Computed properties of Cs5SeCl3 (P-62m)

This crystal was modelled from K5TeCl3 (P-62m; itself a randomly generated crystal) by replacing Te by Se, then replacing K by Cs.

Structure relaxed by LDA in the program Quantum ESPRESSO. Also run on that structure: the hybrid HSE06@PBE (GPAW) and rSCAN (GPAW). Relaxed separately: the machine-learned potential MACE-MPA-0+D3(BJ).

Computing times, on virtual CPUs of a shared server
Method | k-points | One run
LDA (Quantum ESPRESSO) | 3×3×6 | not given
rSCAN (GPAW) | 3×3×6 | 5.2 min on 4 CPUs
HSE06@PBE (GPAW) | 2×2×3 | 66 s on 4 CPUs
MACE-MPA-0+D3(BJ) | n/a | under 1 s on 1 CPU
One run is the wall time to compute the 9-atom cell from scratch, at fixed geometry with those k-points, plus any analysis of its bands, orbitals and charges, which differs between methods.

A machine-learned potential finds that this structure, once disturbed, distorts and gains at least 126 meV per atom.

Method | Band gap (eV) | Formation energy (eV/atom) | Volume per atom (Å³)
LDA | 0.80 | −1.584 | 53.60
HSE06@PBE | 1.86 | n/a | n/a
MACE-MPA-0+D3(BJ) | n/a | −1.554 | 55.15
rSCAN | 1.33 | n/a | n/a

In LDA the gap is direct; the valence edge is mainly Se p.

At 0 K, MACE-MPA-0+D3(BJ) finds it unstable against strain.

data_Cs5SeCl3
_symmetry_space_group_name_H-M 'P-62m'
_symmetry_Int_Tables_number 189
_cell_length_a 10.827
_cell_length_b 10.827
_cell_length_c 4.751
_cell_angle_alpha 90
_cell_angle_beta 90
_cell_angle_gamma 120
loop_
_atom_site_label
_atom_site_fract_x
_atom_site_fract_y
_atom_site_fract_z
Cl1 0 0.5488 0
Cs1 0 0.7747 0.5
Cs2 0.3333 0.6667 0
Se1 0 0 0